Relaxed surfaces of MgSm2Se4 (Fd-3m)

Miller indices refer to the conventional cell with roughly a = 11.8 Å. A slab's termination, or an adsorbate's site, needn't be the most stable one. Unless it was free, the lattice is the bulk crystal's, which may come from another functional.

A (100) slab (8 Mg, 32 Se and 16 Sm atoms), relaxed in r2SCAN with the first 26 atoms held:
56
Lattice="8.3476 0 0 0 16.6953 0 0 0 27.2654" pbc="T T F"
Se 2.036 2.087 12.121
Se 6.311 2.087 12.121
Se 2.036 10.435 12.121
Se 6.311 10.435 12.121
Sm 0 0 12.157
Sm 0 4.174 12.157
Se 2.036 6.261 12.193
Se 6.311 6.261 12.193
Sm 0 8.348 12.157
Sm 0 12.521 12.157
Se 2.036 14.608 12.193
Se 6.311 14.608 12.193
Mg 4.174 2.087 13.633
Mg 4.174 10.435 13.633
Se 0 4.224 15.073
Se 4.174 4.224 15.144
Sm 2.087 6.261 15.108
Sm 6.261 6.261 15.108
Se 0 8.297 15.073
Se 4.174 8.297 15.144
Se 0 12.572 15.073
Se 4.174 12.572 15.144
Sm 2.087 14.608 15.108
Sm 6.261 14.608 15.108
Se 0 16.645 15.073
Se 4.174 16.645 15.144
Se 3.938 12.627 9.023
Se 3.898 16.56 9.03
Se 4.173 4.018 9.107
Se 4.189 8.497 9.108
Se 0.005 16.669 9.247
Sm 2.081 2.132 9.332
Se 8.212 3.856 9.273
Se 8.23 8.657 9.287
Sm 2.1 10.387 9.335
Se 0.032 12.553 9.261
Sm 6.112 1.983 9.352
Sm 6.125 10.536 9.35
Mg 1.654 14.631 9.364
Mg 4.192 6.259 10.505
Mg 4.452 14.594 10.548
Mg 8.333 2.11 16.743
Mg 0.09 8.572 17.651
Mg 0.103 12.28 17.657
Sm 4.155 0.055 17.935
Sm 4.156 4.133 17.931
Sm 4.213 8.457 17.907
Sm 4.216 12.402 17.908
Se 6.158 6.402 18.024
Se 2.151 6.476 18.024
Se 2.141 14.389 17.998
Se 6.146 14.475 18.011
Se 2.187 2.087 18.166
Se 6.113 2.086 18.151
Se 6.438 10.439 18.231
Se 2.002 10.437 18.278

A (111) slab (8 Mg, 32 Se and 16 Sm atoms), relaxed in r2SCAN with the first 22 atoms held:
56
Lattice="8.3476 0 0 0 14.4586 0 0 0 29.0917" pbc="T T F"
Se 0.051 0.029 12.821
Se 4.123 0.029 12.821
Se 2.087 3.556 12.821
Se 6.261 3.615 12.78
Se 4.224 7.258 12.821
Se 8.297 7.258 12.821
Se 2.087 10.844 12.78
Se 6.261 10.785 12.821
Mg 2.087 6.024 13.694
Mg 6.261 13.254 13.694
Sm 2.087 1.205 14.546
Sm 6.261 8.434 14.546
Mg 6.261 3.615 15.398
Mg 2.087 10.844 15.398
Se 0.051 2.381 16.27
Se 4.123 2.381 16.27
Se 2.087 6.024 16.312
Se 6.261 6.083 16.27
Se 4.224 9.61 16.27
Se 8.297 9.61 16.27
Se 2.087 13.312 16.27
Se 6.261 13.254 16.312
Sm 6.261 3.618 8.042
Se 6.261 1.285 9.344
Se 4.232 4.756 9.362
Se 8.289 4.756 9.362
Se 2.087 8.501 9.385
Se 0.088 12.042 9.363
Se 4.085 12.042 9.363
Se 2.087 1.286 9.594
Se 6.261 8.368 9.576
Mg 6.261 13.066 9.812
Mg 2.087 6.145 9.917
Sm 0.014 9.699 10.985
Sm 4.16 9.699 10.985
Sm 2.087 13.201 10.996
Sm 0.037 2.336 11.203
Sm 4.136 2.336 11.203
Sm 6.261 6.121 11.208
Sm 2.087 3.518 17.884
Sm 4.211 7.303 17.889
Sm 8.31 7.303 17.889
Sm 6.261 10.896 18.096
Sm 4.188 14.399 18.106
Sm 8.333 14.399 18.106
Mg 6.261 3.494 19.175
Mg 2.087 11.031 19.28
Se 2.087 1.272 19.515
Se 6.261 8.353 19.498
Se 6.261 1.138 19.707
Se 0.059 4.883 19.729
Se 4.115 4.883 19.729
Se 2.087 8.355 19.747
Se 4.262 12.056 19.729
Se 8.259 12.056 19.729
Sm 2.087 6.021 21.05

A (100) slab (4 Mg, 16 Se and 8 Sm atoms), relaxed in r2SCAN with the first 14 atoms held:
28
Lattice="8.3476 0 0 0 8.3476 0 0 0 25.8255" pbc="T T F"
Se 0.051 0 10.681
Se 4.123 0 10.681
Sm 2.087 2.087 10.717
Sm 2.087 6.261 10.717
Se 0.051 4.174 10.753
Se 4.123 4.174 10.753
Mg 6.261 0 12.193
Se 2.087 2.138 13.633
Se 2.087 6.21 13.633
Se 6.261 2.138 13.704
Sm 0 4.174 13.668
Sm 4.174 4.174 13.668
Se 6.261 6.21 13.704
Mg 2.087 0 15.144
Se 6.261 1.984 7.658
Se 6.261 6.364 7.658
Sm 4.216 0 7.867
Sm 8.305 0 7.867
Se 2.087 1.954 7.948
Se 2.087 6.394 7.948
Mg 6.261 4.174 8.93
Mg 2.087 4.174 16.257
Sm 6.261 1.89 16.442
Sm 6.261 6.458 16.442
Se 4.186 0 16.746
Se 8.335 0 16.746
Se 4.449 4.174 16.745
Se 8.073 4.174 16.745

A (310) slab (12 Mg, 48 Se and 24 Sm atoms), relaxed in r2SCAN with the first 28 atoms held:
84
Lattice="11.8054 0 0 0 18.6659 0 0 0 25.7941" pbc="T T F"
Sm 8.854 0.933 11.508
Se 11.77 0.911 11.463
Mg 10.33 5.6 11.508
Se 5.938 10.244 11.463
Sm 8.854 10.266 11.508
Mg 7.378 14.933 11.508
Se 5.938 0.956 11.554
Se 11.77 10.289 11.554
Sm 5.903 3.733 12.442
Se 2.987 3.778 12.419
Sm 0 13.066 12.442
Se 2.916 13.111 12.419
Se 8.818 3.688 12.464
Se 8.89 13.021 12.464
Se 5.867 6.51 13.33
Se 0.036 15.843 13.33
Mg 1.476 1.867 13.375
Sm 2.951 6.533 13.375
Se 0.036 6.556 13.42
Mg 4.427 11.2 13.375
Sm 2.951 15.866 13.375
Se 5.867 15.889 13.42
Sm 5.903 0 14.308
Se 8.818 0.045 14.286
Sm 0 9.333 14.308
Se 2.916 9.288 14.331
Se 8.89 9.378 14.286
Se 2.987 18.621 14.331
Se 0.045 9.328 7.658
Se 5.857 18.661 7.658
Se 6.311 8.543 7.807
Se 11.397 17.876 7.807
Sm 9.13 8.607 8.005
Sm 8.578 17.94 8.005
Se 2.833 1.979 8.632
Se 3.07 11.312 8.632
Se 8.891 1.944 8.765
Se 8.817 11.277 8.765
Sm 0.022 1.872 8.863
Sm 5.881 11.205 8.863
Mg 6.312 2.163 8.953
Mg 11.396 11.496 8.953
Se 11.741 4.689 9.462
Se 5.967 14.022 9.462
Se 5.712 4.604 9.605
Mg 1.712 9.308 9.581
Se 0.191 13.937 9.605
Mg 4.191 18.641 9.581
Sm 2.743 4.551 9.758
Sm 3.159 13.884 9.758
Se 3.028 7.357 10.544
Sm 5.934 7.404 10.468
Se 8.877 7.505 10.521
Se 2.874 16.69 10.544
Sm 11.774 16.737 10.468
Se 8.831 16.838 10.521
Se 5.84 2.772 15.175
Se 11.773 2.854 15.176
Se 0.062 12.105 15.175
Se 5.935 12.187 15.176
Mg 7.389 7.464 15.275
Mg 10.319 16.797 15.275
Sm 8.788 2.848 15.511
Sm 8.92 12.181 15.511
Se 8.834 5.597 16.112
Sm 11.583 5.691 16.07
Se 8.874 14.93 16.112
Sm 6.125 15.024 16.07
Se 2.773 5.594 16.178
Se 3.13 14.927 16.178
Mg 3.779 3.29 16.59
Mg 2.124 12.623 16.59
Se 0.101 8.337 16.969
Sm 2.923 8.43 17.026
Se 5.801 17.67 16.969
Sm 2.979 17.763 17.026
Se 5.759 8.085 17.152
Se 0.144 17.418 17.152
Sm 11.786 1.447 17.622
Sm 5.922 10.78 17.622
Se 2.771 1.709 18.239
Se 9.32 2.351 18.158
Se 3.132 11.041 18.239
Se 8.388 11.684 18.158

A (311) slab (6 Mg, 24 Se and 12 Sm atoms), relaxed in r2SCAN with the first 18 atoms held:
42
Lattice="8.3476 0 0 -4.1738 13.843 0 0 0 26.1383" pbc="T T F"
Se 0.051 1.274 11.289
Se 4.123 1.274 11.289
Se -2.087 8.241 11.311
Se 2.087 8.21 11.376
Mg 6.261 5.663 11.767
Sm 2.087 3.146 12.212
Sm 0 10.068 12.212
Sm 4.174 10.068 12.212
Mg 6.261 0.629 12.657
Se -2.087 11.925 13.048
Se 0.051 5.019 13.134
Se 4.123 5.019 13.134
Se 2.087 11.894 13.112
Sm 2.087 6.922 13.991
Se 0.051 8.824 14.849
Se 4.123 8.824 14.849
Se 2.087 1.949 14.87
Se 6.261 1.918 14.935
Se 4.228 7.685 7.517
Se 6.258 0.852 7.619
Se 2.052 0.871 7.936
Sm -2.423 9.328 8.734
Sm -0.107 2.549 8.809
Sm 4.232 2.523 8.773
Mg 1.956 12.543 8.865
Se -0.147 11.175 9.41
Se 2.086 4.39 9.497
Se 6.203 4.487 9.457
Mg 3.082 6.732 9.485
Se 4.158 11.346 9.542
Sm -2.072 13.243 10.353
Mg -1.927 13.212 15.45
Mg -2.096 7.623 15.495
Sm 4.206 3.901 15.717
Sm 2.07 10.813 15.745
Sm 0.003 3.794 16.049
Se 2.156 5.622 16.506
Se 4.297 12.281 16.638
Se 6.208 5.569 16.794
Se 0.198 12.584 16.83
Sm 6.676 0.437 17.274
Se -0.408 2.487 18.44
